Relaxed point defects in HfZr3O8 (P1)

Each is one defect in a periodic cell, named by the atoms that it adds and removes. Nearby atoms may have rearranged, and its site needn't be the most stable one. Unless it was free, the lattice is the bulk crystal's, which may come from another functional.

One O vacancy (Hf16O127Zr48, charge +2), relaxed in r2SCAN:
191
Lattice="10.0971 -10.178 0.0032 -10.1518 -10.1757 0.0019 10.122 -0.0187 -10.5519" pbc="T T T"
Hf 10.063 -15.294 -10.526
Hf -0.024 -10.218 -10.516
Hf 5.017 -10.171 -10.548
Hf 10.087 -10.194 -10.544
Hf 10.099 -5.116 -10.546
Zr 2.73 -7.558 -10.395
Zr 7.701 -17.831 -10.202
Zr 2.66 -12.749 -10.221
Zr 7.718 -12.731 -10.236
Zr 12.789 -12.74 -10.229
Zr 7.73 -7.654 -10.22
Zr 12.796 -7.657 -10.219
Zr 7.762 -2.562 -10.212
O 6.666 -16.004 -9.668
O 6.693 -10.902 -9.672
O 11.753 -10.935 -9.657
O 16.841 -10.891 -9.654
O 6.726 -5.82 -9.653
O 11.772 -5.83 -9.658
O 1.648 -10.891 -9.588
O 11.664 -16.198 -9.547
O 4.043 -14.021 -9.168
O 9.096 -13.999 -9.183
O 14.153 -14.024 -9.17
O 9.097 -8.923 -9.171
O 14.183 -8.929 -9.174
O 9.14 -3.842 -9.163
O 9.203 -19.069 -9.078
O 3.724 -8.912 -9.149
O 4.088 -11.473 -8.952
O 9.093 -11.453 -8.965
O 14.166 -11.463 -8.963
O 4.044 -6.371 -9.002
O 9.101 -6.376 -8.955
O 14.167 -6.377 -8.965
O 9.129 -1.278 -8.958
O 9.026 -16.504 -8.945
O 11.778 -13.502 -8.453
O 6.672 -8.405 -8.46
O 6.76 -18.531 -8.414
O 1.699 -13.43 -8.418
O 6.743 -13.431 -8.445
O 11.801 -8.373 -8.443
O 6.764 -3.269 -8.433
Zr 2.648 -15.298 -7.898
Zr 7.662 -15.241 -7.912
Zr -2.402 -10.211 -7.893
Zr 7.718 -10.21 -7.904
Zr 12.787 -10.206 -7.903
Zr 2.679 -5.109 -7.896
Zr 7.743 -5.11 -7.892
Zr 2.751 -10.365 -7.826
Zr 5.006 -17.835 -7.577
Zr -0.032 -12.757 -7.576
Zr 5.048 -12.783 -7.557
Zr 10.087 -12.74 -7.583
Zr 10.099 -7.656 -7.574
Zr 5.028 -7.635 -7.575
Zr 5.053 -2.567 -7.574
Zr -0.215 -7.549 -7.485
O 6.001 -16.001 -7.013
O 0.99 -10.951 -7.006
O 6.035 -10.939 -6.995
O 11.101 -10.932 -7.001
O 0.972 -5.853 -6.989
O 6.034 -5.84 -7.013
O 11.104 -5.834 -7.005
O 6.071 -0.747 -7
O 3.677 -8.952 -6.551
O 3.666 -14.031 -6.508
O 8.737 -14.02 -6.521
O -1.429 -8.913 -6.458
O 8.727 -8.927 -6.519
O 13.799 -8.935 -6.527
O 3.693 -3.845 -6.52
O 8.752 -3.837 -6.514
O 3.647 -16.562 -6.309
O 8.684 -16.545 -6.297
O -1.376 -11.452 -6.308
O 3.691 -11.493 -6.302
O 8.733 -11.463 -6.307
O 13.798 -11.466 -6.304
O 3.666 -6.376 -6.326
O 8.739 -6.371 -6.298
O 1.07 -8.446 -6.068
O 5.995 -18.566 -5.786
O 0.965 -13.5 -5.796
O 6.049 -13.513 -5.802
O 11.103 -13.493 -5.802
O 6.032 -8.388 -5.795
O 11.098 -8.403 -5.792
O 6.058 -3.317 -5.797
Hf 5.002 -15.294 -5.267
Hf -0.03 -10.199 -5.287
Hf 5.054 -10.186 -5.257
Hf 10.085 -10.194 -5.267
Hf 15.144 -10.195 -5.269
Hf -0.011 -5.071 -5.252
Hf 5.04 -5.102 -5.268
Hf 10.095 -5.109 -5.267
Zr 2.677 -7.655 -4.951
Zr 2.637 -17.83 -4.94
Zr 2.648 -12.755 -4.93
Zr -2.403 -12.739 -4.94
Zr 7.728 -12.732 -4.936
Zr -2.424 -7.666 -4.896
Zr 7.738 -7.652 -4.931
Zr 2.693 -2.557 -4.937
O 1.619 -15.994 -4.368
O 6.675 -16.017 -4.37
O -3.418 -10.9 -4.377
O 1.647 -10.905 -4.401
O 6.713 -10.902 -4.373
O 11.761 -10.907 -4.37
O 1.649 -5.84 -4.39
O 6.721 -5.813 -4.385
O 4.026 -19.093 -3.906
O -1.021 -14.013 -3.89
O 4.045 -14.006 -3.898
O 9.109 -13.998 -3.89
O -0.977 -8.919 -3.899
O 4.053 -8.915 -3.911
O 9.124 -8.922 -3.878
O 4.075 -3.832 -3.892
O 4.02 -16.534 -3.694
O -1.007 -11.456 -3.698
O 4.039 -11.446 -3.69
O 9.107 -11.449 -3.677
O -1.013 -6.357 -3.693
O 4.048 -6.37 -3.707
O 9.123 -6.37 -3.658
O 4.069 -1.271 -3.68
O 1.674 -13.445 -3.159
O 6.742 -13.438 -3.155
O 1.654 -8.37 -3.233
O 1.7 -3.272 -3.158
O 1.66 -18.526 -3.12
O -3.378 -13.422 -3.146
O -3.354 -8.372 -3.133
O 6.759 -8.354 -3.144
Zr -2.415 -15.277 -2.621
Zr 2.654 -15.263 -2.643
Zr -7.459 -10.194 -2.627
Zr -2.379 -10.218 -2.626
Zr 2.665 -10.193 -2.633
Zr 7.742 -10.191 -2.609
Zr -2.371 -5.093 -2.626
Zr 2.681 -5.106 -2.629
Zr -0.051 -17.825 -2.275
Zr -5.093 -12.725 -2.291
Zr -0.034 -12.738 -2.297
Zr 5.035 -12.718 -2.305
Zr -5.056 -7.628 -2.34
Zr -0.028 -7.643 -2.301
Zr 5.045 -7.639 -2.305
Zr -0.002 -2.55 -2.293
O 1.025 -16.061 -1.655
O -4.095 -10.886 -1.705
O 0.98 -10.925 -1.728
O 6.042 -10.901 -1.727
O -4.051 -5.815 -1.731
O 0.987 -5.824 -1.735
O 6.042 -5.817 -1.74
O 1.016 -0.738 -1.693
O 3.681 -13.991 -1.25
O -6.418 -8.89 -1.293
O 3.68 -8.91 -1.258
O -1.384 -14.013 -1.24
O -1.398 -8.919 -1.242
O 8.763 -8.921 -1.193
O -1.36 -3.827 -1.239
O 3.687 -3.817 -1.245
O 3.701 -16.49 -1.079
O -1.392 -16.536 -1.01
O -1.382 -11.453 -1.042
O 8.739 -11.451 -1.025
O -6.454 -11.425 -1.01
O 3.674 -11.439 -1.035
O -1.375 -6.366 -1.031
O 3.677 -6.357 -1.042
O -4.093 -13.479 -0.524
O 0.995 -13.532 -0.529
O 6.041 -13.458 -0.516
O 0.988 -8.4 -0.547
O 6.047 -8.377 -0.514
O -4.137 -8.348 -0.485
O 0.999 -3.298 -0.51
O 0.989 -18.595 -0.414
Hf 5.03 -10.176 0.003
Hf -5.039 -5.054 0.002
Hf 5.026 -5.094 -0.003

One interstitial O atom (Hf16O129Zr48, charge -2), relaxed in r2SCAN:
193
Lattice="10.0971 -10.178 0.0032 -10.1518 -10.1757 0.0019 10.122 -0.0187 -10.5519" pbc="T T T"
Hf 15.143 -10.223 -10.546
Hf 0.097 -10.073 -10.413
Zr 7.686 -17.813 -10.27
Zr 2.692 -12.848 -10.227
Zr 12.772 -12.763 -10.202
Zr 7.72 -12.742 -10.207
Zr 12.799 -7.674 -10.228
Zr 7.719 -7.647 -10.222
Zr 7.77 -2.536 -10.216
Zr 2.624 -7.562 -10.086
O 11.84 -15.766 -9.821
O 6.72 -15.979 -9.654
O 1.648 -11.192 -9.686
O 6.695 -10.914 -9.668
O 11.768 -10.889 -9.682
O 6.803 -5.775 -9.72
O 11.791 -5.846 -9.675
O 16.797 -10.944 -9.648
O 8.861 -19.136 -9.294
O 4.082 -14.064 -9.155
O 9.11 -14.018 -9.167
O 14.175 -14.006 -9.17
O 3.973 -8.955 -9.159
O 9.098 -8.926 -9.185
O 14.172 -8.945 -9.181
O 9.155 -3.831 -9.188
O 4.263 -6.316 -9.065
O 9.17 -16.564 -9.013
O 4.062 -11.498 -8.971
O 9.098 -11.457 -8.955
O 14.151 -11.464 -8.968
O 9.138 -6.378 -8.969
O 14.192 -6.398 -8.974
O 9.142 -1.262 -8.907
O 1.153 -9.061 -8.773
O 6.681 -18.503 -8.437
O 1.686 -13.542 -8.422
O 6.762 -13.455 -8.418
O 11.813 -13.375 -8.413
O 6.703 -8.353 -8.445
O 11.816 -8.36 -8.435
O 6.772 -3.275 -8.427
Zr 2.637 -10.293 -7.952
O 2.259 -7.199 -8.039
Zr 2.661 -15.33 -7.894
Zr 7.766 -15.321 -7.901
Zr -2.387 -10.154 -7.909
Zr 7.71 -10.193 -7.91
Zr 12.783 -10.211 -7.912
Zr 2.69 -5.145 -7.93
Zr 7.738 -5.116 -7.921
Zr 5.013 -17.835 -7.574
Zr -0.018 -12.766 -7.587
Zr 5.046 -12.775 -7.567
Zr 10.089 -12.753 -7.56
Zr 4.954 -7.65 -7.585
Zr 10.101 -7.665 -7.582
Zr 0.207 -7.553 -7.615
Zr 5.054 -2.567 -7.593
O 6.038 -15.998 -7.008
O 10.95 -15.71 -7.032
O 6.045 -10.94 -7.007
O 11.08 -10.894 -7.024
O 11.119 -5.866 -7.005
O 6.075 -5.828 -7.014
O 6.051 -0.734 -7.02
O 1.04 -11.06 -6.928
O -1.307 -8.923 -6.569
O 3.673 -14.044 -6.521
O 8.686 -14.001 -6.493
O 3.657 -8.985 -6.515
O 8.736 -8.927 -6.538
O 13.805 -8.937 -6.522
O 3.69 -3.845 -6.517
O 8.764 -3.847 -6.527
O 3.671 -16.56 -6.3
O 8.744 -16.554 -6.32
O -1.387 -11.459 -6.3
O 3.698 -11.504 -6.307
O 13.785 -11.464 -6.314
O 8.726 -11.449 -6.298
O 8.748 -6.384 -6.322
O 3.776 -6.36 -6.236
O 6.043 -18.592 -5.802
O 0.977 -13.54 -5.788
O 6.022 -13.479 -5.776
O 1.026 -8.394 -5.835
O 6.032 -8.416 -5.819
O 11.107 -8.405 -5.802
O 6.063 -3.287 -5.804
O 11.041 -13.383 -5.735
Hf 5.024 -15.284 -5.266
Hf -0.035 -10.187 -5.307
Hf 5.027 -10.211 -5.284
Hf 10.091 -10.197 -5.274
Hf 5.068 -5.076 -5.264
Hf 10.102 -5.125 -5.279
Hf 5.058 -0.025 -5.288
Hf 10.056 -15.235 -5.248
Zr -2.386 -12.731 -4.951
Zr 2.65 -12.741 -4.954
Zr 2.714 -7.654 -4.952
Zr 7.718 -7.661 -4.966
Zr -2.359 -7.648 -4.976
Zr 2.652 -17.838 -4.943
Zr 7.717 -12.721 -4.927
Zr 2.688 -2.557 -4.942
O 1.635 -16.013 -4.393
O 6.714 -15.992 -4.397
O -3.423 -10.911 -4.387
O 1.641 -10.9 -4.379
O 6.709 -10.899 -4.377
O 11.772 -10.894 -4.385
O 1.664 -5.804 -4.423
O 6.722 -5.825 -4.383
O 4.043 -19.101 -3.902
O -1.011 -14.006 -3.901
O 4.037 -14.013 -3.902
O 9.096 -13.983 -3.866
O -0.994 -8.914 -3.92
O 4.074 -8.924 -3.897
O 9.115 -8.914 -3.931
O 4.074 -3.831 -3.894
O 4.04 -16.546 -3.694
O 4.04 -11.452 -3.689
O -1.026 -11.438 -3.694
O 9.11 -11.436 -3.663
O -1 -6.357 -3.692
O 4.053 -6.362 -3.659
O 9.111 -6.358 -3.721
O 4.076 -1.28 -3.696
O 1.678 -18.533 -3.167
O 6.727 -13.452 -3.153
O -3.383 -13.448 -3.163
O -3.365 -8.347 -3.163
O 1.702 -8.344 -3.174
O 6.757 -8.345 -3.161
O 1.688 -13.421 -3.148
O 1.713 -3.25 -3.14
Zr -2.396 -15.285 -2.635
Zr 2.663 -15.289 -2.627
Zr -7.447 -10.198 -2.62
Zr -2.406 -10.182 -2.634
Zr 2.662 -10.2 -2.636
Zr 7.759 -10.178 -2.595
Zr -2.374 -5.103 -2.628
Zr 2.671 -5.11 -2.635
Zr -0.036 -17.801 -2.34
Zr -5.089 -12.739 -2.307
Zr -0.031 -12.716 -2.315
Zr 5.03 -12.73 -2.298
Zr -5.099 -7.663 -2.296
Zr -0.018 -7.655 -2.313
Zr 5.039 -7.66 -2.307
Zr 0.004 -2.514 -2.257
O 0.915 -15.919 -1.805
O 0.954 -10.874 -1.752
O -4.09 -10.912 -1.733
O 6.042 -10.908 -1.736
O 0.995 -5.854 -1.747
O -4.073 -5.835 -1.747
O 6.074 -5.849 -1.722
O 1.021 -0.682 -1.699
O -1.404 -13.987 -1.252
O -6.428 -8.956 -1.251
O -1.385 -8.915 -1.257
O 3.672 -8.929 -1.253
O 8.786 -8.885 -1.301
O 3.732 -3.873 -1.261
O 3.676 -14.016 -1.246
O -1.357 -3.821 -1.245
O -1.412 -16.514 -1.071
O -1.369 -6.367 -1.052
O 3.638 -16.568 -1.048
O -6.441 -11.494 -1.034
O 3.663 -11.46 -1.035
O -1.402 -11.441 -1.034
O 8.769 -11.42 -0.983
O 3.695 -6.38 -1.029
O 0.97 -18.425 -0.566
O 1.034 -3.378 -0.559
O -4.086 -13.484 -0.521
O 6.048 -13.452 -0.528
O 0.93 -13.391 -0.529
O -4.084 -8.4 -0.523
O 0.975 -8.388 -0.528
O 6.036 -8.415 -0.536
Hf 5.033 -15.268 -0.017
Hf -0.056 -15.23 -0.038
Hf -5.124 -10.188 0
Hf -0.045 -10.182 0
Hf -0.02 -5.108 -0.004
Hf 5.063 -5.116 -0.002
